Relaxed structures from a DFT study of Zr(N(CH3)2)Cp adsorbed on Si-terminated ZrSi2(021) (axes c < a < b)

They can include metastable forms and reference structures, such as a clean host or a free molecule. Learned potentials proposed many of the starting structures, and made any amorphous part.

A slab (C7H11NSi36Zr19), relaxed in rev-vdW-DF2 with the first 30 atoms held:
74
Lattice="9.9472 0 0 -3.7619 9.2084 0 0 0 27.5" pbc="T T F"
Si 2.498 0.55 6
Si 4.559 3.619 6
Si 6.621 6.689 6
Si 7.399 1.712 6.352
Si -0.487 4.781 6.352
Si 1.575 7.851 6.352
Zr 9.669 0.187 7.045
Zr 1.783 3.256 7.045
Zr 3.845 6.326 7.045
Zr 4.782 1.242 7.301
Zr 6.844 4.311 7.301
Zr -1.041 7.381 7.301
Si -0.833 2.787 7.993
Si 1.229 5.856 7.993
Si 3.291 8.926 7.993
Si 2.007 0.879 8.345
Si 4.068 3.949 8.345
Si 6.13 7.018 8.345
Si 5.917 2.707 9.291
Si -1.969 5.777 9.291
Si 0.093 8.846 9.291
Si 8.756 0.8 9.642
Si 0.871 3.869 9.642
Si 2.932 6.939 9.642
Zr 3.141 2.345 10.335
Zr 5.202 5.414 10.335
Zr -2.683 8.484 10.335
Zr 6.14 0.33 10.591
Zr 8.202 3.4 10.591
Zr 0.316 6.469 10.591
Si 0.515 1.884 11.258
Si 2.586 4.946 11.286
Si 4.635 8.026 11.28
Si 5.405 3.059 11.649
Si -2.476 6.123 11.674
Si -0.431 9.19 11.651
Si 7.191 1.817 12.57
Si -0.635 4.88 12.578
Si 1.391 8.004 12.586
Si 2.17 2.923 12.979
Si 4.349 6.057 13.038
Si -3.575 9.045 13.012
Zr 4.5 1.412 13.625
Zr 6.661 4.463 13.65
Zr -1.269 7.526 13.667
Zr -0.475 2.446 13.767
Zr 1.672 5.637 13.762
Zr 3.721 8.639 13.841
Si 1.859 0.968 14.525
Si 3.938 4.076 14.539
Si 5.963 7.16 14.57
Si 6.984 1.956 14.897
Si 1.179 8.126 14.923
Si -0.744 4.991 14.952
Zr 1.592 3.235 15.98
N 3.754 4.05 16.411
H 3.061 6.063 16.527
H 4.606 2.133 16.768
H -0.229 0.756 17.027
C 3.753 5.385 17.05
H 4.762 5.835 17.008
H 8.493 3.143 17.117
H 5.693 3.506 17.113
C 4.647 3.155 17.171
C 0.185 1.67 17.447
C -0.455 2.93 17.486
C 1.466 1.811 18.054
C 0.426 3.864 18.11
H 3.443 5.303 18.105
H 2.201 1.018 18.176
H 4.346 3.131 18.23
H 0.214 4.913 18.303
C 1.6 3.158 18.483
H 2.445 3.576 19.021

A slab (C7H11NSi36Zr19), relaxed in rev-vdW-DF2 with the first 30 atoms held:
74
Lattice="9.9472 0 0 -3.7619 9.2084 0 0 0 27.5" pbc="T T F"
Si 2.498 0.55 6
Si 4.559 3.619 6
Si 6.621 6.689 6
Si 7.399 1.712 6.352
Si -0.487 4.781 6.352
Si 1.575 7.851 6.352
Zr 9.669 0.187 7.045
Zr 1.783 3.256 7.045
Zr 3.845 6.326 7.045
Zr 4.782 1.242 7.301
Zr 6.844 4.311 7.301
Zr -1.041 7.381 7.301
Si -0.833 2.787 7.993
Si 1.229 5.856 7.993
Si 3.291 8.926 7.993
Si 2.007 0.879 8.345
Si 4.068 3.949 8.345
Si 6.13 7.018 8.345
Si 5.917 2.707 9.291
Si -1.969 5.777 9.291
Si 0.093 8.846 9.291
Si 8.756 0.8 9.642
Si 0.871 3.869 9.642
Si 2.932 6.939 9.642
Zr 3.141 2.345 10.335
Zr 5.202 5.414 10.335
Zr -2.683 8.484 10.335
Zr 6.14 0.33 10.591
Zr 8.202 3.4 10.591
Zr 0.316 6.469 10.591
Si 0.511 1.887 11.28
Si 2.577 4.954 11.258
Si 4.647 8.015 11.286
Si -2.479 6.128 11.649
Si 5.393 3.051 11.651
Si -0.414 9.192 11.674
Si 7.215 1.865 12.586
Si -0.694 4.886 12.57
Si 1.427 7.949 12.579
Si 2.249 2.905 13.011
Si 4.231 5.993 12.977
Si -3.536 9.127 13.038
Zr 6.562 4.482 13.626
Zr 4.555 1.386 13.666
Zr -1.223 7.532 13.65
Zr -0.402 2.499 13.841
Zr 1.588 5.513 13.768
Zr 3.734 8.707 13.761
Si 3.923 4.035 14.521
Si 6.002 7.147 14.537
Si 1.841 1.021 14.57
Si 7.003 1.988 14.923
Si -0.902 5.024 14.897
Si 1.319 8.058 14.956
Zr 3.66 6.299 15.979
N 5.816 7.134 16.409
H 5.085 9.134 16.516
H 6.704 5.235 16.777
H 1.899 3.779 17.031
C 5.793 8.472 17.039
H -3.155 8.942 16.988
H 0.621 6.139 17.114
H -2.183 6.631 17.116
C 6.724 6.26 17.174
C 2.292 4.704 17.449
C 1.624 5.949 17.484
C 3.569 4.874 18.055
C 2.484 6.903 18.107
H 5.491 8.39 18.096
H 4.323 4.098 18.177
H 6.422 6.236 18.233
H 2.248 7.948 18.299
C 3.673 6.225 18.482
H 4.509 6.663 19.018

A slab (C7H11NSi36Zr19), relaxed in rev-vdW-DF2 with the first 30 atoms held:
74
Lattice="9.9472 0 0 -3.7619 9.2084 0 0 0 27.5" pbc="T T F"
Si 2.498 0.55 6
Si 4.559 3.619 6
Si 6.621 6.689 6
Si 7.399 1.712 6.352
Si -0.487 4.781 6.352
Si 1.575 7.851 6.352
Zr 9.669 0.187 7.045
Zr 1.783 3.256 7.045
Zr 3.845 6.326 7.045
Zr 4.782 1.242 7.301
Zr 6.844 4.311 7.301
Zr -1.041 7.381 7.301
Si -0.833 2.787 7.993
Si 1.229 5.856 7.993
Si 3.291 8.926 7.993
Si 2.007 0.879 8.345
Si 4.068 3.949 8.345
Si 6.13 7.018 8.345
Si 5.917 2.707 9.291
Si -1.969 5.777 9.291
Si 0.093 8.846 9.291
Si 8.756 0.8 9.642
Si 0.871 3.869 9.642
Si 2.932 6.939 9.642
Zr 3.141 2.345 10.335
Zr 5.202 5.414 10.335
Zr -2.683 8.484 10.335
Zr 6.14 0.33 10.591
Zr 8.202 3.4 10.591
Zr 0.316 6.469 10.591
Si 0.51 1.892 11.282
Si 2.57 4.958 11.321
Si 4.637 8.025 11.264
Si 5.414 3.046 11.644
Si -0.399 9.164 11.643
Si -2.461 6.12 11.655
Si 1.459 7.903 12.55
Si 7.234 1.826 12.586
Si -0.623 4.896 12.601
Si 2.239 2.917 13.019
Si 4.286 5.994 13.009
Si -3.548 9.098 12.982
Zr 4.566 1.36 13.58
Zr 6.624 4.465 13.618
Zr -1.229 7.533 13.644
Zr 3.742 8.639 13.818
Zr -0.409 2.48 13.858
Zr 1.668 5.554 14.066
Si 1.822 0.968 14.541
Si 4.043 3.901 14.454
Si 6.032 7.173 14.462
Si 7.002 1.947 14.925
Si -0.923 5.025 14.918
Si 1.228 8.175 14.864
Zr 4.174 5.947 16.09
H 2.044 3.305 16.258
N 1.998 5.439 16.447
H 6.913 4.423 16.822
C 1.705 4.084 16.954
H 0.615 3.954 17.09
H 0.266 6.448 17.192
H 6.95 7.079 17.294
H 1.77 7.395 17.297
C 6.152 4.989 17.354
C 1.355 6.377 17.384
C 6.172 6.386 17.605
H 4.673 3.405 17.91
H 2.189 3.9 17.933
C 4.973 4.451 17.936
C 5 6.715 18.34
H 1.491 6.047 18.429
C 4.271 5.515 18.56
H 4.722 7.71 18.682
H 3.345 5.429 19.119

A slab (C7H11NSi36Zr19), relaxed in rev-vdW-DF2 with the first 30 atoms held:
74
Lattice="9.9472 0 0 -3.7619 9.2084 0 0 0 27.5" pbc="T T F"
Si 2.498 0.55 6
Si 4.559 3.619 6
Si 6.621 6.689 6
Si 7.399 1.712 6.352
Si -0.487 4.781 6.352
Si 1.575 7.851 6.352
Zr 9.669 0.187 7.045
Zr 1.783 3.256 7.045
Zr 3.845 6.326 7.045
Zr 4.782 1.242 7.301
Zr 6.844 4.311 7.301
Zr -1.041 7.381 7.301
Si -0.833 2.787 7.993
Si 1.229 5.856 7.993
Si 3.291 8.926 7.993
Si 2.007 0.879 8.345
Si 4.068 3.949 8.345
Si 6.13 7.018 8.345
Si 5.917 2.707 9.291
Si -1.969 5.777 9.291
Si 0.093 8.846 9.291
Si 8.756 0.8 9.642
Si 0.871 3.869 9.642
Si 2.932 6.939 9.642
Zr 3.141 2.345 10.335
Zr 5.202 5.414 10.335
Zr -2.683 8.484 10.335
Zr 6.14 0.33 10.591
Zr 8.202 3.4 10.591
Zr 0.316 6.469 10.591
Si 0.524 1.876 11.286
Si 2.573 4.956 11.28
Si 4.639 8.023 11.258
Si -0.418 9.198 11.649
Si 5.41 3.054 11.674
Si -2.493 6.121 11.651
Si 7.251 1.81 12.578
Si -0.671 4.934 12.586
Si 1.367 7.956 12.57
Si 2.287 2.988 13.038
Si 4.31 5.974 13.012
Si -3.654 9.062 12.978
Zr -1.323 7.551 13.625
Zr 4.599 1.394 13.65
Zr 6.616 4.456 13.667
Zr -0.39 2.567 13.762
Zr 1.659 5.569 13.841
Zr 3.649 8.584 13.766
Si 1.876 1.007 14.541
Si 5.983 7.105 14.522
Si 3.9 4.089 14.571
Si -0.883 5.057 14.924
Si 1.161 8.095 14.897
Si 7.141 1.921 14.953
Zr 9.478 0.16 15.98
N 1.692 0.978 16.413
H 0.971 2.98 16.539
H -1.197 8.277 16.766
H 2.676 2.775 17.012
H 3.843 6.912 16.995
H 6.437 0.118 17.136
H 3.639 0.453 17.106
C 1.674 2.309 17.056
C 2.596 0.091 17.169
C 4.281 7.809 17.427
C 3.671 9.083 17.494
C 5.569 7.908 18.028
C 8.341 0.776 18.127
H 1.37 2.218 18.112
H 6.285 7.095 18.131
H 2.3 0.064 18.229
H 8.155 1.826 18.34
C 9.5 0.035 18.48
H 0.41 0.424 19.021

A slab (C7H11NSi36Zr19), relaxed in rev-vdW-DF2 with the first 30 atoms held:
74
Lattice="9.9472 0 0 -3.7619 9.2084 0 0 0 27.5" pbc="T T F"
Si 2.498 0.55 6
Si 4.559 3.619 6
Si 6.621 6.689 6
Si 7.399 1.712 6.352
Si -0.487 4.781 6.352
Si 1.575 7.851 6.352
Zr 9.669 0.187 7.045
Zr 1.783 3.256 7.045
Zr 3.845 6.326 7.045
Zr 4.782 1.242 7.301
Zr 6.844 4.311 7.301
Zr -1.041 7.381 7.301
Si -0.833 2.787 7.993
Si 1.229 5.856 7.993
Si 3.291 8.926 7.993
Si 2.007 0.879 8.345
Si 4.068 3.949 8.345
Si 6.13 7.018 8.345
Si 5.917 2.707 9.291
Si -1.969 5.777 9.291
Si 0.093 8.846 9.291
Si 8.756 0.8 9.642
Si 0.871 3.869 9.642
Si 2.932 6.939 9.642
Zr 3.141 2.345 10.335
Zr 5.202 5.414 10.335
Zr -2.683 8.484 10.335
Zr 6.14 0.33 10.591
Zr 8.202 3.4 10.591
Zr 0.316 6.469 10.591
Si 0.514 1.887 11.245
Si 4.634 8.02 11.241
Si 2.573 4.95 11.282
Si 5.43 3.033 11.682
Si -2.49 6.113 11.672
Si -0.416 9.203 11.673
Si 7.27 1.798 12.573
Si -0.656 4.925 12.593
Si 1.377 7.954 12.596
Si 2.301 2.939 13.026
Si 4.33 5.963 13.016
Si -3.574 9.089 12.986
Zr 4.603 1.386 13.687
Zr 6.642 4.421 13.683
Zr -1.285 7.546 13.665
Zr -0.367 2.539 13.756
Zr 3.699 8.587 13.756
Zr 1.687 5.548 13.864
Si 1.845 1.011 14.533
Si 5.947 7.114 14.499
Si 3.913 4.055 14.578
Si -0.849 5.046 14.933
Si 1.203 8.086 14.937
Si 7.311 1.764 15.106
Zr 9.658 0.176 16.101
N 7.708 1.543 16.928
H -1.103 8.351 16.952
H -1.112 3.329 17.15
H 6.896 6.511 17.204
H 2.748 9.021 17.191
C -2.064 8.5 17.439
C 8.005 2.8 17.64
H 7.123 3.47 17.64
C 6.855 7.534 17.568
C 6.713 0.77 17.693
H 5.759 1.323 17.772
C 1.261 0.488 18.075
H 1.826 1.416 18.141
C 5.776 8.129 18.282
H 4.839 7.642 18.542
C -0.029 0.249 18.612
H 7.083 0.57 18.712
H 8.278 2.599 18.688
H 9.331 0.957 19.187
